Relaxed crystal structures

ScInSb2O8 (C2/c), relaxed in r2SCAN:
{"group": "C2/c", "cell": {"a": 9.601, "b": 11.429, "c": 5.203, "beta": 92.67}, "sites": [["In", "4e", 0, 0.3351, 0.25], ["Sc", "4e", 0.5, 0.3319, 0.25], ["Sb", "8f", 0.2489, 0.0809, 0.2529], ["O", "8f", 0.3597, 0.0491, 0.94], ["O", "8f", 0.3801, 0.1931, 0.4009], ["O", "8f", 0.359, 0.5531, 0.9302], ["O", "8f", 0.3812, 0.6889, 0.41]]}

InSn2TaO8 (C2/c), relaxed in r2SCAN:
{"group": "C2/c", "cell": {"a": 9.541, "b": 11.543, "c": 5.226, "beta": 90.74}, "sites": [["In", "4e", 0, 0.3467, 0.25], ["Ta", "4e", 0.5, 0.3258, 0.25], ["Sn", "8f", 0.2451, 0.0828, 0.2577], ["O", "8f", 0.357, 0.0468, 0.94], ["O", "8f", 0.3826, 0.1991, 0.4082], ["O", "8f", 0.3718, 0.5609, 0.9061], ["O", "8f", 0.3895, 0.6909, 0.4301]]}

InSn2TaO8 (C2/m), relaxed in r2SCAN:
{"group": "C2/m", "cell": {"a": 9.526, "b": 6.4, "c": 4.804, "beta": 90.1}, "sites": [["In", "2a", 0, 0, 0], ["Ta", "2b", 0, 0.5, 0], ["Sn", "4f", 0.25, 0.25, 0.5], ["O", "4i", 0.1492, 0, 0.3255], ["O", "4i", 0.6539, 0, 0.2903], ["O", "8j", 0.0981, 0.2721, 0.8039]]}

InHf2SbO8 (C2/m), relaxed in r2SCAN:
{"group": "C2/m", "cell": {"a": 9.569, "b": 6.45, "c": 4.821, "beta": 90.37}, "sites": [["In", "2a", 0, 0, 0], ["Sb", "2b", 0, 0.5, 0], ["Hf", "4f", 0.25, 0.25, 0.5], ["O", "4i", 0.1503, 0, 0.3253], ["O", "4i", 0.6533, 0, 0.2881], ["O", "8j", 0.0966, 0.2714, 0.8051]]}

InGe2SbO8 (C2/c), relaxed in r2SCAN:
{"group": "C2/c", "cell": {"a": 9.139, "b": 11.036, "c": 4.996, "beta": 93.44}, "sites": [["In", "4e", 0, 0.357, 0.25], ["Sb", "4e", 0.5, 0.3257, 0.25], ["Ge", "8f", 0.2432, 0.0771, 0.2569], ["O", "8f", 0.3513, 0.04, 0.9628], ["O", "8f", 0.3762, 0.1931, 0.3951], ["O", "8f", 0.3677, 0.558, 0.9197], ["O", "8f", 0.3815, 0.6885, 0.4093]]}

InGe2TaO8 (C2/c), relaxed in r2SCAN:
{"group": "C2/c", "cell": {"a": 9.192, "b": 11.114, "c": 4.972, "beta": 93.01}, "sites": [["In", "4e", 0, 0.3559, 0.25], ["Ta", "4e", 0.5, 0.326, 0.25], ["Ge", "8f", 0.2453, 0.0762, 0.2626], ["O", "8f", 0.3528, 0.0415, 0.9637], ["O", "8f", 0.3761, 0.1923, 0.3935], ["O", "8f", 0.3658, 0.5603, 0.9171], ["O", "8f", 0.3818, 0.6823, 0.4112]]}

InHf2SbO8 (C2/c), relaxed in r2SCAN:
{"group": "C2/c", "cell": {"a": 9.664, "b": 11.495, "c": 5.255, "beta": 89.28}, "sites": [["In", "4e", 0, 0.3437, 0.25], ["Sb", "4e", 0.5, 0.3266, 0.25], ["Hf", "8f", 0.2451, 0.0867, 0.2541], ["O", "8f", 0.3545, 0.0481, 0.9339], ["O", "8f", 0.3834, 0.2003, 0.4097], ["O", "8f", 0.3721, 0.5593, 0.9056], ["O", "8f", 0.3906, 0.6919, 0.4364]]}

InHf2SbO8 (Pc), relaxed in r2SCAN:
{"group": "Pn", "cell": {"a": 9.727, "b": 5.739, "c": 5.232, "beta": 88.65}, "sites": [["In", "2a", 0, 0.1792, 0.25], ["Hf", "2a", 0.0017, 0.8244, 0.7557], ["Sb", "2a", 0.2507, 0.6694, 0.2544], ["Hf", "2a", 0.2504, 0.3228, 0.7504], ["O", "2a", 0.1374, 0.4145, 0.4298], ["O", "2a", 0.1101, 0.1098, 0.899], ["O", "2a", 0.3605, 0.4032, 0.0813], ["O", "2a", 0.3887, 0.1183, 0.5812], ["O", "2a", 0.3589, 0.6084, 0.5601], ["O", "2a", 0.3768, 0.8976, 0.0941], ["O", "2a", 0.1416, 0.6199, 0.9408], ["O", "2a", 0.1207, 0.8894, 0.4202]]}

InZr2SbO8 (C2/m), relaxed in r2SCAN:
{"group": "C2/m", "cell": {"a": 9.607, "b": 6.486, "c": 4.839, "beta": 90.51}, "sites": [["In", "2a", 0, 0, 0], ["Sb", "2b", 0, 0.5, 0], ["Zr", "4f", 0.25, 0.25, 0.5], ["O", "4i", 0.1502, 0, 0.3244], ["O", "4i", 0.6528, 0, 0.287], ["O", "8j", 0.0959, 0.2717, 0.8062]]}

InAlSb2O8 (C2/c), relaxed in PBE0:
{"group": "C2/c", "cell": {"a": 9.209, "b": 11.189, "c": 5.075, "beta": 91.82}, "sites": [["In", "4e", 0, 0.341, 0.25], ["Al", "4e", 0.5, 0.3212, 0.25], ["Sb", "8f", 0.2363, 0.0839, 0.2611], ["O", "8f", 0.3541, 0.0443, 0.95], ["O", "8f", 0.3787, 0.1974, 0.397], ["O", "8f", 0.3716, 0.5617, 0.9065], ["O", "8f", 0.3904, 0.6897, 0.4318]]}
